Relaxed structures: R-3c Al2O3(0001) on Fm-3m CsF(110)

5 cells of Al2O3(0001) on 4 of CsF(110), with [10-10] along [1-10]; the film is strained by +2.3% and +0.2% in the plane and −0.5% along its normal. The learned potential PET-MAD placed the film on the substrate, for up to three pairs of terminations. DFT then relaxed up to 6 Å on each side of the interface, with the rest of the substrate held and the rest of the film rigid, and the same atoms of each slab alone.

The interface (80 Al, 36 Cs, 36 F and 120 O atoms), relaxed in r2SCAN+rVV10:
272
Lattice="-8.4155 0 0 -4.2077 -11.9013 0 0 0 48" pbc="T T F"
Cs -8.417 -11.9 6.502
Cs -4.209 -11.9 6.502
Cs -8.417 -5.949 6.502
Cs -4.209 -5.949 6.502
F -8.403 -8.93 6.701
F -4.196 -8.93 6.701
F -8.403 -2.979 6.701
F -4.196 -2.979 6.701
F -10.526 -11.896 8.467
F -6.319 -11.896 8.467
F -6.319 -5.945 8.467
F -2.111 -5.945 8.467
Cs -10.507 -8.919 8.618
Cs -6.299 -8.919 8.618
Cs -6.299 -2.968 8.618
Cs -2.091 -2.968 8.618
Cs -8.428 -5.951 10.71
Cs -4.221 -5.951 10.71
Cs -4.221 0 10.71
Cs -0.013 0 10.71
F -8.413 -8.927 10.767
F -4.205 -8.927 10.767
F -8.413 -2.976 10.767
F -4.205 -2.976 10.767
Cs -10.519 -8.926 12.845
Cs -6.312 -8.926 12.845
F -6.312 -5.951 12.845
F -2.104 -5.951 12.845
Cs -6.312 -2.975 12.845
Cs -2.104 -2.975 12.845
F -6.312 0 12.845
F -2.104 0 12.845
F -8.415 -8.926 14.949
F -4.208 -8.926 14.949
Cs -8.415 -5.951 14.949
Cs -4.208 -5.951 14.949
F -8.415 -2.975 14.949
F -4.208 -2.975 14.949
Cs -4.208 0 14.949
Cs 0 0 14.949
Cs -10.519 -8.926 17.053
Cs -6.312 -8.926 17.053
F -6.312 -5.951 17.053
F -2.104 -5.951 17.053
Cs -6.312 -2.975 17.053
Cs -2.104 -2.975 17.053
F -6.312 0 17.053
F -2.104 0 17.053
F -8.432 -8.941 19.041
F -4.241 -8.93 19.136
Cs -4.167 -5.972 19.233
Cs -8.367 -5.936 19.197
Cs -4.188 -0.045 19.177
F -8.418 -2.974 19.332
F -4.252 -3.012 19.3
Cs -8.405 -0.003 19.251
Cs -10.501 -9.008 21.133
Cs -6.369 -8.933 21.061
F -10.377 -6.002 21.28
Cs -2.139 -3.035 21.335
F -2.111 -0.082 21.338
F -6.211 -0.045 21.257
F -6.206 -5.944 21.373
Cs -6.299 -2.955 21.426
F -4.326 -9.186 22.718
Cs -12.477 -11.81 23.599
Cs -8.113 -11.363 23.619
Cs -3.871 -6.557 23.568
Cs -8.092 -6.304 23.613
F -9.794 -8.739 24.003
F -1.48 -3.985 23.98
F -5.741 -1.655 24.04
Al -9.927 -8.761 25.733
Al -1.516 -3.957 25.707
Al -5.722 -1.668 25.771
O -9.885 -10.424 26.24
O -2.962 -7.955 26.246
O -9.878 -5.63 26.23
O -2.985 -3.208 26.243
O -7.217 -10.366 26.256
O -4.256 -10.312 26.268
O -5.679 -8.014 26.289
O -8.514 -7.892 26.277
O -7.203 -5.611 26.295
O -4.245 -5.53 26.281
O -5.673 -3.303 26.315
O -8.49 -3.154 26.261
O -7.18 -0.861 26.299
O -1.474 -0.877 26.271
O -4.301 -0.781 26.287
Al -5.722 -11.111 26.802
Al -5.696 -6.343 26.808
Al -11.292 -11.154 27.105
Al -7.15 -8.755 27.051
Al -2.861 -6.357 27.103
Al -7.141 -3.988 27.097
Al -2.911 -1.64 27.087
Al -4.265 -8.772 27.296
Al -4.27 -3.982 27.34
Al -8.565 -11.141 27.365
Al -8.568 -6.357 27.366
Al -8.534 -1.663 27.351
O -5.794 -9.644 28.301
O -4.295 -7.135 28.345
O -5.781 -4.893 28.312
O -2.859 -0.1 28.345
O -10.045 -11.875 28.419
O -4.294 -11.889 28.355
O -11.333 -9.687 28.41
O -8.405 -9.501 28.416
O -7.058 -7.296 28.377
O -10.046 -7.111 28.408
O -2.913 -4.931 28.42
O -8.408 -4.769 28.428
O -7.117 -2.582 28.428
O -4.19 -2.371 28.42
O -1.619 -2.36 28.412
Al -9.932 -8.776 29.224
Al -1.504 -4.015 29.224
Al -5.71 -1.645 29.228
Al -5.707 -11.175 29.368
Al -5.706 -6.41 29.372
Al -11.312 -11.145 29.723
Al -7.169 -8.786 29.707
Al -2.897 -6.377 29.723
Al -7.167 -4 29.732
Al -2.924 -1.668 29.713
O -7.006 -10.431 30.576
O -4.439 -10.429 30.566
O -9.932 -10.237 30.573
O -11.214 -8.051 30.576
O -8.647 -8.048 30.566
O -5.724 -7.857 30.573
O -7.006 -5.67 30.576
O -4.439 -5.668 30.566
O -9.932 -5.476 30.573
O -8.647 -3.288 30.566
O -2.799 -3.29 30.576
O -5.724 -3.096 30.573
O -7.006 -0.91 30.576
O -4.439 -0.907 30.566
O -1.516 -0.716 30.573
Al -8.521 -11.158 31.398
Al -4.314 -8.778 31.398
Al -8.521 -6.397 31.398
Al -4.314 -4.017 31.398
Al -8.521 -1.637 31.398
Al -5.73 -11.165 31.894
Al -9.937 -8.784 31.894
Al -5.73 -6.404 31.894
Al -1.522 -4.024 31.894
Al -5.73 -1.644 31.894
O -9.813 -11.893 32.724
O -7.245 -11.892 32.716
O -8.526 -9.704 32.719
O -11.453 -9.511 32.716
O -5.605 -9.513 32.724
O -4.319 -7.324 32.719
O -9.813 -7.132 32.724
O -7.245 -7.131 32.716
O -8.526 -4.943 32.719
O -5.605 -4.752 32.724
O -3.037 -4.751 32.716
O -4.319 -2.563 32.719
O -7.245 -2.37 32.716
O -1.397 -2.372 32.724
O -0.111 -0.183 32.719
Al -11.326 -11.164 33.546
Al -7.119 -8.784 33.546
Al -2.911 -6.403 33.546
Al -7.119 -4.023 33.546
Al -2.911 -1.643 33.546
Al -8.534 -11.158 34.041
Al -4.327 -8.777 34.041
Al -8.535 -6.397 34.041
Al -4.327 -4.017 34.041
Al -8.535 -1.637 34.041
O -10.049 -10.429 34.862
O -4.201 -10.431 34.872
O -7.127 -10.237 34.869
O -8.409 -8.051 34.872
O -5.842 -8.048 34.862
O -2.919 -7.857 34.869
O -10.049 -5.668 34.862
O -4.201 -5.67 34.872
O -7.127 -5.476 34.869
O -8.409 -3.29 34.872
O -5.842 -3.288 34.862
O -2.919 -3.096 34.869
O -4.201 -0.91 34.872
O -1.634 -0.907 34.862
O -7.127 -0.716 34.869
Al -5.716 -11.158 35.694
Al -9.924 -8.778 35.694
Al -5.716 -6.397 35.694
Al -1.508 -4.017 35.694
Al -5.716 -1.637 35.694
Al -11.34 -11.165 36.19
Al -7.132 -8.784 36.19
Al -2.924 -6.404 36.19
Al -7.132 -4.024 36.19
Al -2.924 -1.644 36.19
O -7.008 -11.893 37.02
O -4.44 -11.892 37.011
O -5.721 -9.704 37.015
O -11.215 -9.513 37.02
O -8.648 -9.511 37.011
O -9.929 -7.324 37.015
O -7.008 -7.132 37.02
O -4.44 -7.131 37.011
O -5.721 -4.943 37.015
O -8.648 -4.751 37.011
O -2.8 -4.752 37.02
O -1.513 -2.563 37.015
O -7.008 -2.372 37.02
O -4.44 -2.37 37.011
O -5.721 -0.183 37.015
Al -8.522 -11.164 37.849
Al -4.314 -8.784 37.849
Al -8.522 -6.404 37.849
Al -4.314 -4.024 37.849
Al -8.522 -1.643 37.849
Al -5.734 -11.159 38.313
Al -9.941 -8.779 38.313
Al -5.734 -6.399 38.313
Al -1.526 -4.019 38.313
Al -5.734 -1.638 38.313
O -9.836 -10.412 39.192
O -7.226 -10.42 39.176
O -4.33 -10.26 39.176
O -5.628 -8.032 39.192
O -3.019 -8.04 39.176
O -8.538 -7.88 39.176
O -9.836 -5.652 39.192
O -7.226 -5.66 39.176
O -4.33 -5.5 39.176
O -5.628 -3.272 39.192
O -3.019 -3.28 39.176
O -8.538 -3.119 39.176
O -7.226 -0.899 39.176
O -1.421 -0.891 39.192
O -4.33 -0.739 39.176
Al -11.336 -11.169 40.178
Al -7.128 -8.789 40.178
Al -2.921 -6.409 40.178
Al -7.128 -4.029 40.178
Al -2.921 -1.648 40.178
Al -8.539 -11.171 40.449
Al -4.331 -8.791 40.449
Al -8.539 -6.411 40.449
Al -4.331 -4.031 40.449
Al -8.539 -1.651 40.449
O -9.98 -11.876 41.307
O -11.398 -9.657 41.306
O -8.437 -9.585 41.314
O -5.773 -9.495 41.307
O -7.191 -7.276 41.306
O -4.23 -7.205 41.314
O -9.98 -7.115 41.307
O -2.983 -4.896 41.306
O -8.437 -4.824 41.314
O -5.773 -4.735 41.307
O -7.191 -2.516 41.306
O -4.23 -2.444 41.314
O -1.565 -2.355 41.307
O -2.983 -0.136 41.306
O -0.022 -0.064 41.314
Al -5.731 -11.184 41.475
Al -9.938 -8.804 41.475
Al -5.731 -6.423 41.475
Al -1.523 -4.043 41.475
Al -5.731 -1.663 41.475

The strained slab of R-3c Al2O3(0001) alone (80 Al and 120 O atoms), relaxed in r2SCAN+rVV10:
200
Lattice="-8.4155 0 0 -4.2077 -11.9013 0 0 0 28.8" pbc="T T F"
Al -5.706 -11.144 6.765
Al -9.914 -8.763 6.765
Al -5.706 -6.383 6.765
Al -1.498 -4.003 6.765
Al -5.706 -1.622 6.765
O -9.875 -10.454 6.883
O -7.209 -10.361 6.874
O -4.244 -10.291 6.882
O -5.667 -8.074 6.883
O -3.001 -7.981 6.874
O -8.452 -7.911 6.883
O -9.875 -5.693 6.883
O -7.209 -5.601 6.874
O -4.244 -5.53 6.882
O -5.667 -3.313 6.883
O -8.452 -3.15 6.883
O -3.001 -3.22 6.874
O -1.459 -0.933 6.883
O -7.209 -0.84 6.874
O -4.244 -0.77 6.882
Al -11.313 -11.157 7.735
Al -7.106 -8.777 7.735
Al -2.898 -6.397 7.735
Al -7.106 -4.017 7.735
Al -2.898 -1.636 7.735
Al -8.515 -11.16 8.005
Al -4.307 -8.78 8.005
Al -8.515 -6.399 8.005
Al -4.307 -4.019 8.005
Al -8.515 -1.639 8.005
O -11.312 -9.691 9.015
O -8.417 -9.527 9.014
O -5.809 -9.538 9.001
O -7.104 -7.31 9.014
O -10.017 -7.158 9.001
O -4.209 -7.147 9.014
O -2.896 -4.93 9.014
O -8.417 -4.767 9.014
O -5.809 -4.777 9.001
O -7.104 -2.55 9.014
O -4.209 -2.387 9.014
O -1.601 -2.397 9
O -2.897 -0.17 9.015
O -8.417 -0.006 9.014
O -5.809 -0.017 9.001
Al -5.702 -11.171 9.884
Al -9.909 -8.79 9.884
Al -5.702 -6.41 9.884
Al -1.494 -4.03 9.884
Al -5.702 -1.65 9.884
Al -11.33 -11.165 10.34
Al -7.122 -8.785 10.34
Al -2.914 -6.404 10.34
Al -7.122 -4.024 10.34
Al -2.914 -1.644 10.34
O -6.996 -10.439 11.184
O -4.429 -10.437 11.174
O -9.922 -10.245 11.181
O -11.204 -8.059 11.184
O -8.637 -8.056 11.174
O -5.714 -7.865 11.181
O -6.996 -5.679 11.184
O -4.429 -5.676 11.174
O -9.922 -5.484 11.181
O -8.637 -3.296 11.174
O -2.788 -3.298 11.184
O -5.714 -3.104 11.181
O -6.996 -0.918 11.184
O -4.429 -0.916 11.174
O -1.506 -0.724 11.181
Al -8.511 -11.166 12.006
Al -4.303 -8.786 12.006
Al -8.511 -6.406 12.006
Al -4.303 -4.025 12.006
Al -8.511 -1.645 12.006
Al -5.719 -11.173 12.502
Al -9.927 -8.793 12.502
Al -5.719 -6.412 12.502
Al -1.512 -4.032 12.502
Al -5.719 -1.652 12.502
O -7.235 -11.9 13.323
O -8.516 -9.712 13.327
O -11.442 -9.519 13.323
O -5.595 -9.521 13.332
O -4.308 -7.332 13.327
O -9.803 -7.14 13.332
O -7.235 -7.139 13.323
O -8.516 -4.951 13.327
O -5.595 -4.76 13.332
O -3.027 -4.759 13.323
O -4.308 -2.571 13.327
O -7.235 -2.379 13.323
O -1.387 -2.38 13.332
O -0.101 -0.191 13.327
O -5.595 0 13.332
Al -11.316 -11.172 14.154
Al -7.108 -8.792 14.154
Al -2.9 -6.411 14.154
Al -7.108 -4.031 14.154
Al -2.9 -1.651 14.154
Al -8.524 -11.166 14.649
Al -4.316 -8.786 14.649
Al -8.524 -6.405 14.649
Al -4.316 -4.025 14.649
Al -8.524 -1.645 14.649
O -10.039 -10.437 15.47
O -4.191 -10.439 15.48
O -7.116 -10.245 15.476
O -8.399 -8.059 15.48
O -5.831 -8.056 15.47
O -2.909 -7.865 15.476
O -10.039 -5.676 15.47
O -4.191 -5.679 15.48
O -7.116 -5.484 15.476
O -8.399 -3.298 15.48
O -5.831 -3.296 15.47
O -2.909 -3.104 15.476
O -4.191 -0.918 15.48
O -1.624 -0.916 15.47
O -7.116 -0.724 15.476
Al -5.706 -11.166 16.302
Al -9.914 -8.786 16.302
Al -5.706 -6.406 16.302
Al -1.498 -4.025 16.302
Al -5.706 -1.645 16.302
Al -11.33 -11.173 16.797
Al -7.122 -8.793 16.797
Al -2.914 -6.412 16.797
Al -7.122 -4.032 16.797
Al -2.914 -1.652 16.797
O -4.429 -11.9 17.619
O -5.711 -9.712 17.622
O -11.205 -9.521 17.628
O -8.637 -9.519 17.619
O -9.919 -7.332 17.622
O -6.997 -7.14 17.628
O -4.429 -7.139 17.619
O -5.711 -4.951 17.622
O -8.637 -4.759 17.619
O -2.79 -4.76 17.628
O -1.503 -2.571 17.622
O -6.997 -2.38 17.628
O -4.429 -2.379 17.619
O -5.711 -0.191 17.622
O -2.79 0 17.628
Al -8.512 -11.172 18.457
Al -4.304 -8.792 18.457
Al -8.512 -6.412 18.457
Al -4.304 -4.032 18.457
Al -8.512 -1.651 18.457
Al -5.723 -11.168 18.921
Al -9.931 -8.787 18.921
Al -5.723 -6.407 18.921
Al -1.516 -4.027 18.921
Al -5.723 -1.647 18.921
O -9.826 -10.421 19.8
O -7.216 -10.428 19.783
O -4.32 -10.268 19.784
O -5.618 -8.04 19.8
O -3.008 -8.048 19.783
O -8.527 -7.888 19.784
O -9.826 -5.66 19.8
O -7.216 -5.668 19.783
O -4.32 -5.508 19.784
O -5.618 -3.28 19.8
O -3.008 -3.288 19.783
O -8.527 -3.127 19.784
O -7.216 -0.907 19.783
O -1.41 -0.9 19.8
O -4.32 -0.747 19.784
Al -11.326 -11.177 20.786
Al -7.118 -8.797 20.786
Al -2.91 -6.417 20.786
Al -7.118 -4.037 20.786
Al -2.91 -1.656 20.786
Al -8.529 -11.18 21.057
Al -4.321 -8.799 21.057
Al -8.529 -6.419 21.057
Al -4.321 -4.039 21.057
Al -8.529 -1.659 21.057
O -9.97 -11.884 21.915
O -11.388 -9.665 21.913
O -8.427 -9.593 21.922
O -5.762 -9.504 21.915
O -7.18 -7.284 21.913
O -4.219 -7.213 21.922
O -9.97 -7.123 21.915
O -2.973 -4.904 21.913
O -8.427 -4.832 21.922
O -5.762 -4.743 21.915
O -7.18 -2.524 21.913
O -4.219 -2.452 21.922
O -1.555 -2.363 21.915
O -8.427 -0.072 21.922
O -2.973 -0.144 21.913
Al -5.72 -11.192 22.082
Al -9.928 -8.812 22.082
Al -5.72 -6.431 22.082
Al -1.512 -4.051 22.082
Al -5.72 -1.671 22.082
